Relaxed surfaces of LaPt2Ge (Cmcm)

Miller indices refer to the conventional cell with roughly a = 4.2 Å, b = 19.0 Å, c = 4.3 Å. A slab's termination, or an adsorbate's site, needn't be the most stable one. Unless it was free, the lattice is the bulk crystal's, which may come from another functional.

A (131) slab with C added as an adsorbate (1 C, 6 Ge, 6 La and 12 Pt atoms), relaxed in RPBE with the first 13 atoms held:
25
Lattice="6.0191 0 0 -1.5715 10.5295 0 0 0 22.5951" pbc="T T F"
Ge 0.611 10.527 6.36
Pt 0.491 4.33 7.318
La 5.15 1.217 7.371
Pt -0.819 8.792 7.402
Pt 2.064 8.778 7.401
Pt 2.116 2.164 7.575
La 3.611 5.466 7.631
Ge 0.584 6.746 7.955
Ge 3.657 9.099 9.303
Pt 3.657 3.053 9.67
La 0.663 10.43 9.891
Pt 2.127 7.213 10.007
Pt -0.823 7.187 10.088
La 0.65 3.924 10.213
Pt 5.223 0.835 10.411
Ge 3.674 5.268 10.795
Ge 0.737 7.694 12.074
Pt 0.818 1.538 12.439
Pt 1.948 5.494 12.528
La 3.737 8.916 12.484
Pt -0.832 5.824 12.713
Pt 0.869 10.006 12.82
La 3.827 2.663 12.918
Ge 0.985 3.589 13.906
C 5.219 4.359 13.965

A (131) slab with C added as an adsorbate (1 C, 6 Ge, 6 La and 12 Pt atoms), relaxed in RPBE with the first 13 atoms held:
25
Lattice="6.0191 0 0 -1.5715 10.5295 0 0 0 22.5951" pbc="T T F"
Ge 0.611 10.527 6.36
Pt 0.491 4.33 7.318
La 5.15 1.217 7.371
Pt -0.819 8.792 7.402
Pt 2.064 8.778 7.401
Pt 2.116 2.164 7.575
La 3.611 5.466 7.631
Ge 0.584 6.746 7.955
Ge 3.657 9.099 9.303
Pt 3.657 3.053 9.67
La 0.663 10.43 9.891
Pt 2.127 7.213 10.007
Pt -0.823 7.187 10.088
La 0.628 3.997 10.23
Pt 5.175 0.804 10.363
Ge 3.628 5.286 10.82
Ge 0.767 7.31 12.119
C 2.213 0.663 12.506
Pt 0.596 1.718 12.452
La 3.76 8.665 12.517
Pt 5.178 5.512 12.791
La 3.743 2.587 12.907
Pt 2.247 5.404 12.9
Pt 0.879 9.459 13.235
Ge 0.644 3.77 13.859

A (131) slab with C added as an adsorbate (1 C, 6 Ge, 6 La and 12 Pt atoms), relaxed in RPBE with the first 13 atoms held:
25
Lattice="6.0191 0 0 -1.5715 10.5295 0 0 0 22.5951" pbc="T T F"
Ge 0.611 10.527 6.36
Pt 0.491 4.33 7.318
La 5.15 1.217 7.371
Pt -0.819 8.792 7.402
Pt 2.064 8.778 7.401
Pt 2.116 2.164 7.575
La 3.611 5.466 7.631
Ge 0.584 6.746 7.955
Ge 3.657 9.099 9.303
Pt 3.657 3.053 9.67
La 0.663 10.43 9.891
Pt 2.127 7.213 10.007
Pt -0.823 7.187 10.088
La 0.623 3.946 10.17
Pt 5.232 0.802 10.433
Ge 3.657 5.285 10.784
Ge 0.748 7.622 12.094
Pt -0.778 5.647 12.671
Pt 2.139 5.571 12.692
La 3.772 8.726 12.729
Pt 0.517 1.613 12.755
La 3.687 2.606 12.757
Pt 0.954 9.972 12.841
Ge 0.636 3.893 13.706
C -0.707 10.502 13.667

A (131) slab with C added as an adsorbate (1 C, 6 Ge, 6 La and 12 Pt atoms), relaxed in RPBE with the first 13 atoms held:
25
Lattice="6.0191 0 0 -1.5715 10.5295 0 0 0 22.5951" pbc="T T F"
Ge 0.611 10.527 6.36
Pt 0.491 4.33 7.318
La 5.15 1.217 7.371
Pt -0.819 8.792 7.402
Pt 2.064 8.778 7.401
Pt 2.116 2.164 7.575
La 3.611 5.466 7.631
Ge 0.584 6.746 7.955
Ge 3.657 9.099 9.303
Pt 3.657 3.053 9.67
La 0.663 10.43 9.891
Pt 2.127 7.213 10.007
Pt -0.823 7.187 10.088
La 0.642 4.015 10.179
Pt 5.219 0.847 10.556
Ge 3.644 5.284 10.81
Ge 0.682 7.705 12.088
C 0.255 0.458 12.312
La 3.623 8.679 12.606
Pt 1.003 2.248 12.694
Pt 2.013 5.608 12.688
Pt -0.832 5.671 12.743
Pt 0.519 10.104 12.735
La 3.91 2.642 12.835
Ge 0.614 4.214 14.217

A (131) slab (6 Ge, 6 La and 12 Pt atoms), relaxed in RPBE with the first 13 atoms held:
24
Lattice="6.0191 0 0 -1.5715 10.5295 0 0 0 22.5951" pbc="T T F"
Ge 0.611 10.527 6.36
Pt 0.491 4.33 7.318
La 5.15 1.217 7.371
Pt -0.819 8.792 7.402
Pt 2.064 8.778 7.401
Pt 2.116 2.164 7.575
La 3.611 5.466 7.631
Ge 0.584 6.746 7.955
Ge 3.657 9.099 9.303
Pt 3.657 3.053 9.67
La 0.663 10.43 9.891
Pt 2.127 7.213 10.007
Pt -0.823 7.187 10.088
La 0.637 3.967 10.201
Pt 5.226 0.813 10.422
Ge 3.664 5.302 10.787
Ge 0.725 7.661 12.136
Pt 0.751 1.715 12.508
La 3.726 8.933 12.463
La 3.736 2.657 12.727
Pt -0.768 5.644 12.694
Pt 2.123 5.611 12.691
Pt 0.799 10.071 12.778
Ge 0.681 3.885 13.72

A (131) slab with CH3 added as an adsorbate (1 C, 6 Ge, 3 H, 6 La and 12 Pt atoms), relaxed in RPBE with the first 13 atoms held:
28
Lattice="6.0191 0 0 -1.5715 10.5295 0 0 0 22.5951" pbc="T T F"
Ge 0.611 10.527 6.36
Pt 0.491 4.33 7.318
La 5.15 1.217 7.371
Pt -0.819 8.792 7.402
Pt 2.064 8.778 7.401
Pt 2.116 2.164 7.575
La 3.611 5.466 7.631
Ge 0.584 6.746 7.955
Ge 3.657 9.099 9.303
Pt 3.657 3.053 9.67
La 0.663 10.43 9.891
Pt 2.127 7.213 10.007
Pt -0.823 7.187 10.088
La 0.648 3.97 10.245
Pt 5.221 0.821 10.444
Ge 3.667 5.308 10.776
Ge 0.715 7.685 12.131
La 3.704 8.942 12.447
Pt 0.76 1.789 12.582
La 3.731 2.642 12.669
Pt 2.118 5.645 12.682
Pt -0.763 5.67 12.682
Pt 0.737 10.101 12.747
Ge 0.67 3.961 13.803
C 0.681 3.83 15.825
H -0.221 3.309 16.177
H 1.561 3.265 16.162
H 0.707 4.84 16.254

A (131) slab with CH3 added as an adsorbate (1 C, 6 Ge, 3 H, 6 La and 12 Pt atoms), relaxed in RPBE with the first 13 atoms held:
28
Lattice="6.0191 0 0 -1.5715 10.5295 0 0 0 22.5951" pbc="T T F"
Ge 0.611 10.527 6.36
Pt 0.491 4.33 7.318
La 5.15 1.217 7.371
Pt -0.819 8.792 7.402
Pt 2.064 8.778 7.401
Pt 2.116 2.164 7.575
La 3.611 5.466 7.631
Ge 0.584 6.746 7.955
Ge 3.657 9.099 9.303
Pt 3.657 3.053 9.67
La 0.663 10.43 9.891
Pt 2.127 7.213 10.007
Pt -0.823 7.187 10.088
La 0.644 3.959 10.197
Pt 5.242 0.807 10.406
Ge 3.674 5.285 10.795
Ge 0.691 7.831 12.102
Pt 0.754 1.782 12.435
La 3.741 8.985 12.484
Pt -0.726 5.704 12.642
Pt 2.103 5.748 12.621
La 3.775 2.676 12.78
Pt 1.035 10.121 13.079
Ge 0.749 3.965 13.676
C 3.408 0.657 14.79
H 4.481 0.949 14.82
H 2.804 1.547 15.071
H 1.707 10.486 15.629
